Relaxed surfaces of Pd4S (P-421c)

Miller indices refer to the conventional cell with roughly a = 5.1 Å, c = 5.6 Å. A slab's termination, or an adsorbate's site, needn't be the most stable one. Unless it was free, the lattice is the bulk crystal's, which may come from another functional.

A (110) slab (48 Pd and 12 S atoms), relaxed in r2SCAN:
60
Lattice="5.6181 0 0 0 14.567 0 0 0 25.8141" pbc="T T F"
Pd 3.914 11.773 7.548
Pd 1.069 13.725 7.547
Pd 0.914 11.086 7.99
Pd 3.712 14.411 7.97
Pd 1.821 1.653 8.716
Pd 4.647 9.276 8.747
Pd 4.629 2.407 8.822
Pd 1.831 8.526 8.857
S 5.591 0.333 9.115
S 2.806 10.6 9.109
S 2.739 3.709 9.305
S 5.556 7.201 9.287
Pd 4.589 5.169 9.687
Pd 1.784 5.743 9.687
Pd 2.417 12.772 9.846
Pd 5.226 12.725 9.868
Pd 3.665 0.519 10.744
Pd 0.842 3.242 10.775
Pd 3.666 7.677 10.792
Pd 0.869 10.4 10.777
Pd 0.908 0.398 11.258
Pd 3.71 10.579 11.274
Pd 3.624 3.228 11.425
Pd 0.809 7.655 11.425
Pd 1.874 5.144 12.518
Pd 4.659 5.725 12.518
Pd 1.814 12.442 12.517
Pd 4.657 13.122 12.533
S 2.742 0 12.907
S 5.548 3.611 12.946
S 2.735 7.284 12.907
S 5.548 10.956 12.868
Pd 4.657 1.445 13.281
Pd 1.814 2.125 13.297
Pd 4.659 8.842 13.296
Pd 1.874 9.424 13.296
Pd 0.809 6.912 14.389
Pd 3.624 11.339 14.39
Pd 3.71 3.988 14.54
Pd 0.908 14.169 14.556
Pd 0.869 4.167 15.037
Pd 3.666 6.89 15.022
Pd 0.842 11.325 15.039
Pd 3.665 14.048 15.07
Pd 5.226 1.842 15.946
Pd 2.417 1.795 15.968
Pd 1.784 8.825 16.127
Pd 4.589 9.398 16.127
S 5.556 7.366 16.528
S 2.739 10.858 16.509
S 2.806 3.967 16.705
S 5.591 14.234 16.699
Pd 1.831 6.041 16.957
Pd 4.629 12.16 16.992
Pd 4.647 5.291 17.067
Pd 1.821 12.914 17.098
Pd 3.712 0.156 17.844
Pd 0.914 3.481 17.824
Pd 1.069 0.842 18.267
Pd 3.914 2.794 18.266
